Relaxed structures: amorphous In20Ge17Te63

A learned potential made each cell by melting and quenching, and DFT then relaxed it at 0 K.

A cell of the glass, with its volume free (17 Ge, 20 In and 63 Te atoms), relaxed in r2SCAN+rVV10:
100
Lattice="15.0966 0 0 0 15.0966 0 0 0 15.0966" pbc="T T T"
Ge 10.841 4.924 0.132
In 11.851 13.897 0.124
In 3.518 8.337 0.36
In 11.424 9.01 0.472
Te 6.149 9.316 0.474
Te 9.487 7.028 0.79
Te 5.095 13.141 1.111
Te 1.683 14.887 1.259
In 14.64 8.292 1.426
Te 14.72 5.378 1.802
Te 1.792 10.028 1.801
In 7.783 13.704 1.786
Te 10.538 3.166 2.022
In 3.695 3.982 1.984
Te 5.758 2.076 2.08
Te 9.027 11.198 2.081
In 6.33 7.368 2.589
Te 3.554 6.664 2.67
Te 12.746 9.646 2.836
Te 11.914 14.324 2.933
Ge 3.553 14.186 3.053
Te 14.538 13.081 3.43
In 12.579 4.372 3.495
Te 2.076 2.447 3.729
Te 7.792 5.32 3.835
Ge 4.389 1.165 4.288
Te 2.218 12.508 4.518
Te 8.185 14.687 4.472
Te 11.429 6.649 4.779
In 10.436 12.913 4.905
Te 0.82 5.969 5.025
Te 6.268 9.035 5.06
Te 10.166 10.171 5.325
Ge 3.491 9.378 5.429
Te 13.6 2.587 5.514
In 14.415 14.905 5.523
Te 9.49 3.248 5.91
Ge 6.875 6.595 5.896
Te 5.994 12.922 5.884
Ge 1.005 3.546 6.204
Te 14.805 9.897 6.247
In 13.776 7.217 6.277
Te 4.598 5.426 6.377
Te 1.909 14.723 6.619
Te 5.539 2.163 6.916
Ge 10.743 5.322 7.123
Te 12.185 13.885 7.091
Te 3.978 11.204 7.446
Te 3.251 7.612 7.531
Ge 6.255 14.838 7.655
In 9.57 9.605 7.944
Te 8.512 6.846 8.016
In 13.285 11.467 8.071
Ge 5.656 9.168 8.208
Ge 8.997 2.311 8.283
Te 8.807 14.774 8.384
Ge 1.283 9.671 8.538
Ge 13.003 1.813 8.65
Te 13.017 6.406 8.858
Te 1.24 1.165 9.037
Te 7.553 11.274 9.015
Te 14.97 3.677 9.072
Te 6.766 3.13 9.312
Te 0.483 12.165 9.627
Te 4.663 14.174 9.631
Te 10.925 3.327 9.662
Te 11.75 9.828 9.787
Te 0.074 7.871 10.198
Te 3.482 4.369 10.594
Te 5.2 8.052 10.802
In 3.659 1.575 10.88
Te 13.049 0.36 11.065
Te 10.704 12.347 11.191
Ge 2.715 8.85 11.348
Ge 8.491 10.872 11.412
In 6.465 14.161 11.832
Ge 0.179 10.715 11.927
Te 9.237 14.831 11.897
Te 9.251 8.461 12.036
Te 14.156 4.253 12.32
Te 2.132 14.933 12.534
In 11.834 2.394 12.628
Te 2.809 11.27 12.709
In 15.014 1.45 12.863
Te 5.846 1.53 12.983
Te 6.628 11.68 13.035
Ge 3.806 4.97 13.075
Te 9.633 3.987 13.153
In 6.788 7.81 13.189
Te 2.153 7.058 13.364
Te 13.471 7.938 13.865
Te 13.867 12.013 14.045
Te 6.168 5.202 14.095
Te 2.424 3.382 14.623
Ge 13.275 5.362 14.626
Te 10.186 11.413 14.688
Te 9.168 0.16 14.828
In 4.048 0.736 15.005
Te 13.256 1.43 15.076
In 1.368 12.253 15.079

A cell of the glass, with its volume free (17 Ge, 20 In and 63 Te atoms), relaxed in r2SCAN+rVV10:
100
Lattice="14.9097 0 0 0 14.9097 0 0 0 14.9097" pbc="T T T"
Te 3.831 2.925 0.18
Te 12.022 8.806 0.501
In 2.09 14.656 0.927
Te 13.588 5.286 1.233
Te 6.971 3.533 1.329
Te 5.543 6.59 1.257
Te 7.12 0.741 1.364
Te 10.558 2.565 1.518
Te 1.109 12.039 1.583
Te 1.769 7.748 1.804
Te 10.998 13.563 1.829
In 13.383 2.328 1.93
Te 5.057 10.426 2.104
Te 8.908 9.197 2.157
Te 11.264 5.679 2.843
Te 13.293 14.536 2.974
Ge 0.854 5.547 3.095
Ge 8.936 14.767 3.124
Ge 4.154 8.038 3.206
Te 2.686 1.23 3.257
In 12.453 8.29 3.541
Ge 5.005 14.629 3.614
In 2.899 11.351 3.697
Te 13.322 11.002 3.805
In 6.053 4.227 3.896
Ge 8.165 8.154 4.448
Ge 10.61 11.371 4.376
Te 10.252 1.583 4.528
Te 14.607 2.993 4.66
Te 7.663 13.001 4.651
Te 8.385 5.587 4.941
Te 3.655 5.311 5.02
Te 14.584 7.003 5.102
Te 6.094 1.647 5.209
In 12.674 4.98 5.249
Ge 1.532 14.556 5.317
Te 2.208 9.396 5.601
Te 10.488 8.836 5.697
Te 6.11 9.159 5.668
Te 3.831 13.114 5.653
In 14.69 10.668 6.232
Te 11.443 12.996 6.445
Te 13.33 1.208 6.496
In 4.075 3.036 6.654
Ge 5.829 6.745 6.929
Te 9.014 1.708 7.116
Ge 8.797 13.5 7.06
Te 2.539 0.866 7.59
Te 11.46 4.752 7.774
Te 12.886 9.126 7.944
Te 0.267 12.845 7.94
Te 1.006 4.968 8.337
Te 8.665 11.029 8.283
Ge 11.508 2.08 8.432
Te 6.236 14.439 8.43
In 0.258 2.221 8.452
Ge 7.956 4.594 8.478
Te 8.1 7.294 8.747
Te 3.878 7.538 8.767
Ge 11.364 11.504 8.844
Te 5.36 3.729 9.095
Te 4.638 10.644 9.316
Te 0.367 8.862 9.622
In 1.934 11.362 9.701
Ge 8.023 1.084 9.806
In 13.522 4.86 9.893
Ge 3.032 4.951 10.389
Te 10.032 14.21 10.393
In 6.005 7.559 10.632
Te 9.459 3.866 10.698
Te 5.546 13.002 10.652
Te 13.628 2.164 10.792
Te 13.698 12.683 11.037
Te 2.576 2.134 11.203
In 8.296 11.838 11.175
Ge 9.933 6.58 11.464
Te 10.592 9.831 11.511
In 13.466 9.55 11.695
Te 12.624 6.504 11.912
Te 1.448 12.983 12.013
Te 7.097 0.884 12.303
In 4.999 2.686 12.507
Te 5.555 5.495 12.526
Te 6.618 9.542 12.619
Te 2.69 9.198 12.925
Ge 8.376 3.732 13.241
Te 0.941 5.38 13.203
In 10.411 14.598 13.208
Ge 1.73 2.948 13.572
Te 10.906 2.462 13.656
Te 12.815 13.068 13.73
Te 9.635 6.06 14.148
In 10.841 11.007 14.118
Te 8.501 12.662 14.131
Te 4.119 13.768 14.077
Te 14.642 9.238 14.201
In 3.236 6.717 14.328
Te 14.873 1.225 14.491
In 7.631 7.945 14.784
In 3.318 11.166 14.848

A cell of the glass, with its volume free (17 Ge, 20 In and 63 Te atoms), relaxed in r2SCAN+rVV10:
100
Lattice="15.0616 0 0 0 15.0616 0 0 0 15.0616" pbc="T T T"
Ge 5.798 7.028 0.008
In 9.122 11.588 0.198
Te 6.557 12.691 0.289
In 11.461 0.314 0.361
In 4.169 4.239 0.476
Te 14.278 0.288 0.701
In 13.577 6.262 0.692
Ge 7.177 0.394 0.77
Ge 3.611 10.816 0.76
Te 3.098 13.516 0.882
Te 6.916 4.009 1.166
Te 2.794 1.928 1.277
Te 3.37 6.785 1.461
Te 12.783 9.309 1.561
Ge 12.075 12.033 2.01
Te 6.82 8.555 2.062
Te 9.181 6.757 2.185
Te 9.417 14.914 2.208
Ge 0.537 12.934 2.296
Te 11.628 4.948 2.433
In 0.801 3.585 2.58
Te 1.867 10.407 2.865
Ge 10.646 8.771 3.018
Te 9.602 11.217 3.064
Te 0.241 6.533 3.156
Te 13.89 1.931 3.718
In 5.317 6.771 3.717
Te 5.933 4.042 3.78
In 3.558 1.306 3.931
Te 6.178 0.4 4.019
In 14.224 9.663 4.189
Te 13.419 12.367 4.29
Ge 13.046 5.968 4.419
Te 1.502 14.508 4.607
Te 9.47 3.573 4.863
Te 6.306 10.625 5.207
Te 2.311 3.557 5.258
Te 11.766 8.125 5.336
In 3.309 10.213 5.387
Te 10.623 14.655 5.502
In 5.658 13.325 5.651
Te 3.54 7.327 5.877
Ge 14.929 2.697 5.985
Te 7.857 7.218 6.034
Te 11.24 2.092 6.405
Te 2.918 12.918 6.409
Te 13.579 4.867 6.732
Te 0.576 9.249 6.71
Ge 8.221 4.726 6.829
Te 5.788 3.675 7.2
Te 10.093 10.906 7.401
Te 14.359 0.74 7.65
In 5.678 7.746 7.736
Te 14.783 11.549 7.923
In 9.658 13.642 7.865
Ge 6.958 10.727 8.028
Te 6.78 13.472 8.263
Te 4.185 10.408 8.729
In 12.412 10.369 8.827
Te 9.757 4.576 8.918
Te 12.348 7.53 9.024
Te 2.478 3.404 9.124
Te 6.671 1.974 9.192
Te 10.629 0.4 9.747
Te 2.493 14.183 9.935
Te 5.431 6.247 10.055
Te 9.661 7.803 10.101
Ge 0.038 1.329 10.203
Te 1.159 6.878 10.236
In 4.059 1.451 10.358
Te 13.458 3.578 10.354
In 7.545 4.329 10.659
Ge 3.723 12.002 10.845
Te 8.085 11.71 11.07
Ge 1.043 4.294 11.249
Te 13.369 14.51 11.404
Te 1.587 10.684 11.549
In 13.855 7.873 11.648
Ge 7.123 7.693 11.668
Te 12.552 10.601 11.678
Ge 9.987 9.794 11.809
In 9.369 14.198 11.843
In 2.885 7.096 12.53
In 5.735 12.687 12.608
Te 3.909 4.454 12.778
Te 5.239 0.561 12.86
In 12.869 3.799 13.069
Te 7.942 5.564 13.13
Te 5.063 8.924 13.083
Te 7.992 1.317 13.169
Te 11.981 6.53 13.321
Te 2.379 14.159 13.263
Ge 14.81 14.004 13.548
Te 11.054 13.084 13.785
Te 0.654 8.062 14.119
Te 9.34 9.001 14.2
Ge 1.667 10.494 14.156
Te 10.625 2.744 14.34
Te 0.125 4.175 14.716
Te 14.456 11.667 14.783

A cell of the glass, with its volume free (17 Ge, 20 In and 63 Te atoms), relaxed in r2SCAN+rVV10:
100
Lattice="15.0853 0 0 0 15.0853 0 0 0 15.0853" pbc="T T T"
Ge 5.765 1.576 0.431
In 4.443 12.541 0.639
Ge 8.388 13.506 0.588
Te 0.903 4.668 0.945
Te 12.175 12.257 0.941
Te 13.246 1.295 1.026
Ge 7.418 5.219 1.094
Te 1.059 0.878 1.332
Te 5.542 7.028 1.31
In 14.786 7.162 1.315
Te 10.235 1.639 1.402
In 6.573 9.647 1.626
In 11.033 9.768 1.581
Te 4.608 14.989 1.995
Te 9.735 5.901 2.229
Te 6.836 2.985 2.336
Te 1.952 8.525 2.418
Te 14.557 12.283 2.873
Te 4.472 11.01 3.044
Te 12.747 8.056 3.172
Ge 10.514 3.56 3.274
Te 3.459 4.293 3.298
Te 8.715 9.725 3.398
Te 13.019 3.979 3.885
In 14.959 9.741 3.898
Te 7.561 14.275 4.182
Ge 7.845 7.199 4.265
Te 11.537 15.08 4.348
Te 0.809 0.377 4.496
In 2.815 6.712 4.459
In 13.04 12.849 5.145
In 2.498 2.517 5.162
In 5.69 12.467 5.205
Te 8.973 2.917 5.268
Te 5.018 8.384 5.351
In 13.777 1.86 5.705
Ge 9.66 13.806 5.679
Ge 12.793 6.367 5.891
Te 10.732 11.405 6.109
Te 2.953 12.649 6.184
Te 0.568 6.391 6.328
Te 9.564 7.525 6.391
Te 4.795 1.249 6.457
Te 6.037 4.956 6.623
Te 0.25 9.854 6.659
Te 0.88 3.732 7.122
Te 6.921 10.873 7.143
In 9.701 4.837 7.197
Te 12.844 8.879 7.332
Ge 5.519 7.298 7.666
Te 14.103 13.394 7.738
Te 12.432 4.39 7.942
Ge 3.443 14.582 7.861
Te 8.891 14.761 8.067
Te 12.866 0.792 8.166
In 5.358 3.135 8.56
Ge 4.129 11.011 8.554
Te 3.198 7.629 8.774
Te 1.515 0.818 8.931
In 11.9 11.648 8.864
In 7.792 7.765 9.011
Ge 7.626 12.468 9.211
Te 4.992 13.461 9.632
Te 8.589 5.057 9.802
Te 9.225 10.095 9.838
Te 1.503 11.171 10
Te 10.635 13.944 10.074
Te 14.859 6.915 10.159
Te 3.171 3.926 10.26
Ge 12.926 4.914 10.581
Te 6.703 1.84 10.663
In 0.997 13.85 10.831
Te 10.775 6.572 10.894
In 4.104 6.5 11.143
Te 12.977 10.315 11.144
Te 5.46 10.343 11.218
Ge 4.343 1.999 11.721
Te 11.017 2.259 11.795
Te 6.497 7.835 11.881
Te 0.2 2.854 12.281
In 2.814 10.276 12.343
Te 13.758 13.682 12.312
In 10.507 10.554 12.391
Te 3.224 14.764 12.618
Ge 0.17 6.923 12.664
In 13.109 1.122 13.282
Ge 11.95 7.274 13.302
Te 2.653 7.536 13.373
Te 7.635 4.766 13.661
Te 10.368 13.043 13.84
Te 7.369 0.315 13.861
Ge 14.575 4.84 13.898
Ge 1.851 1.538 14.044
In 9.39 2.607 13.966
Te 4.06 3.186 14.146
Te 14.207 8.861 14.188
Te 9.817 8.561 14.366
Te 2.049 12.103 14.368
Te 6.816 11.496 14.536
Te 12.134 5.106 14.848

A cell of the glass, with its volume free (17 Ge, 20 In and 63 Te atoms), relaxed in r2SCAN+rVV10:
100
Lattice="15.0185 0 0 0 15.0185 0 0 0 15.0185" pbc="T T T"
In 2.341 5.689 0.028
In 14.779 11.355 0.043
Te 14.911 4.193 0.075
In 5.912 13.007 0.179
Te 12.365 0.861 0.356
Ge 11.611 8.285 0.445
Ge 3.383 1.939 0.66
Te 4.599 4.197 0.663
Ge 6.935 9.085 0.873
Te 7.851 2.773 1.163
Ge 1.043 2.237 1.429
In 8.618 5.553 1.377
Te 14.791 14.982 1.353
Te 12.417 11.641 1.838
Te 11.961 2.936 2.148
Te 4.741 0.34 2.161
Te 2.417 7.283 2.399
In 0.082 8.765 2.448
In 3.74 10.239 2.472
Te 6.314 11.42 2.535
Te 6.538 7.021 2.694
Te 1.161 11.432 2.664
Ge 11.326 8.135 2.948
Te 9.559 14.046 3.29
In 9.627 1.92 3.38
Te 9.427 9.805 3.568
Ge 12.398 14.059 3.592
Te 10.429 5.775 3.654
Ge 1 2.974 3.792
Te 3.342 4.135 4.217
Te 14.266 4.777 4.399
Te 13.331 8.458 4.545
Ge 8.293 7.62 4.819
Te 4.295 8.568 4.929
In 3.939 1.229 4.989
Te 1.104 0.79 5.159
Te 6.706 1.992 5.32
Te 4.693 13.403 5.428
Te 12.694 12.207 5.719
Te 12.499 1.338 5.796
Te 9.067 13.651 5.992
Te 10.055 2.559 6.144
Te 6.602 9.682 6.253
In 10.011 10.679 6.5
Ge 6.709 14.699 6.543
Te 1.507 11.363 6.625
Ge 2.667 4.297 6.742
Ge 0.296 5.104 6.772
Te 10.788 7.457 7.127
In 2.557 8.698 7.275
Ge 12.422 14.225 7.38
Te 0.007 7.573 7.509
Ge 4.034 11.917 7.609
Te 4.017 6.098 7.938
Te 3.357 2.071 7.982
Te 7.366 5.455 8.29
Te 14.039 3.719 8.621
In 6.585 8.274 8.771
In 11.943 5.596 8.948
Te 14.563 14.686 8.893
Ge 6.017 14.716 8.963
In 5.626 3.31 9.154
Te 10.548 13.958 9.207
In 0.75 12.031 9.284
Te 7.128 12.277 9.296
In 11.055 8.974 9.45
Te 7.927 1.541 9.483
Te 4.009 9.079 9.833
Te 3.141 13.527 9.769
Te 12.529 11.281 9.91
Te 9.417 4.614 10.096
Te 0.984 5.243 10.721
Te 8.486 9.159 10.669
Te 14.857 9.879 10.815
In 4.858 11.592 10.893
In 12.532 14.956 10.978
Te 12.37 7.19 11.265
Te 12.273 2.657 11.645
Ge 5.267 6.297 11.713
Te 4.873 3.614 11.88
Te 8.399 12.992 12.026
In 9.451 6.76 12.072
Te 1.164 0.652 12.174
In 7.297 2.107 12.227
In 0.002 3.191 12.364
Te 2.599 6.892 12.529
Te 5.751 14.752 12.707
Te 1.659 11.785 13.016
Te 6.229 10.804 13.281
Te 12.941 13.23 13.281
Ge 3.333 0.588 13.614
Te 7.064 6.525 13.739
Te 9.524 2.637 13.885
Te 10.086 9.846 14.015
Te 10.874 5.914 14.596
Ge 10.984 12.192 14.719
Te 14.152 8.459 14.759
Te 4.344 9.213 14.816
Te 8.924 13.814 14.799
Te 2.966 13.322 15.013

A cell of the glass, with its volume free (17 Ge, 20 In and 63 Te atoms), relaxed in r2SCAN+rVV10:
100
Lattice="15.04 0 0 0 15.04 0 0 0 15.04" pbc="T T T"
Ge 7.776 14.537 0.095
Ge 5.283 12.102 0.201
Te 1.73 1.333 0.577
Te 8.948 3.315 0.562
Ge 2.755 5.471 0.602
Te 12.497 1.846 0.689
Te 1.919 11.383 0.835
Te 11.617 13.147 1.001
In 14.417 14.622 1.083
Te 5.47 5.632 1.205
Te 6.08 8.984 1.244
Ge 13.876 4.052 1.407
In 12.27 10.509 1.72
Te 5.463 2.868 1.866
In 3.468 9.422 2.111
Te 12.003 5.67 2.156
Te 1.579 7.29 2.315
Te 9.968 9.197 2.567
Te 7.872 14.875 2.694
Te 0.831 3.288 2.89
Te 3.483 13.952 2.881
Ge 6.125 12.831 3.236
Ge 8.588 11.262 3.57
In 11.829 14.104 3.645
Te 11.492 1.918 3.654
Te 14.185 10.087 3.776
Te 14.677 14.345 3.906
Te 8.03 5.532 3.955
Ge 1.412 12.132 4.041
Ge 6.418 3.529 4.198
Te 3.357 1.289 4.322
Te 3.425 9.938 4.89
In 13.849 2.788 4.955
Te 13.953 5.662 5.17
In 1.516 6.808 5.218
Te 4.401 6.84 5.267
Te 7.6 9.469 5.338
Te 7.658 1.505 5.352
Te 10.296 12.6 5.431
In 12.222 10.531 5.7
Te 4.328 4.011 5.79
Te 6.123 13.365 5.974
Te 11.013 8.018 6.177
Ge 5.575 10.809 6.187
In 3.502 14.651 6.519
In 8.853 5.034 6.556
Te 1.735 12.507 6.862
Te 0.182 1.784 7.169
Te 0.437 8.582 7.169
Te 11.38 4.184 7.364
Ge 14.375 13.705 7.386
Ge 13.132 6.755 7.578
Te 7.284 2.843 7.801
In 5.145 7.577 7.931
Te 11.329 0.245 8.151
Te 13.316 11.213 8.217
Te 1.693 4.308 8.321
In 9.603 8.815 8.482
Te 7.753 6.634 8.607
Te 4.918 10.249 8.62
Te 4.157 1.115 8.908
Te 8.673 11.403 8.862
In 9.827 2.467 9.013
In 11.163 12.673 9.327
Ge 13.5 1.53 9.42
Te 3.508 6.249 9.815
In 1.015 7.634 9.786
Te 3.802 13.644 9.997
Te 14.712 14.254 9.979
Te 14.624 5.125 10.149
Ge 1.914 2.169 10.161
Te 11.04 7.796 10.828
Te 0.481 10.064 11.275
Te 8.405 14.322 11.271
Te 9.401 3.857 11.387
Te 6.615 3.372 11.774
Te 6.85 7.561 11.813
Ge 8.681 11.575 11.911
In 5.771 13.814 11.938
In 12.723 9.821 11.95
Te 3.259 3.399 12.117
Te 11.357 12.283 12.173
Ge 9.153 8.787 12.624
Ge 12.547 4.694 12.719
Te 4.399 11.332 12.74
Te 13.077 2.004 12.784
Te 1.952 14.846 13.091
In 0.801 2.716 13.337
Te 9.141 1.141 13.645
Te 2.749 7.303 13.568
In 5.195 8.803 13.642
Te 14.643 13.463 13.591
In 7.212 5.14 13.9
In 0.901 9.464 14.109
Te 14.739 5.249 14.284
Te 5.248 14.891 14.491
Te 13.187 8.804 14.598
Te 9.287 6.971 14.719
Ge 10.955 4.928 14.848
Te 8.08 11.968 14.862
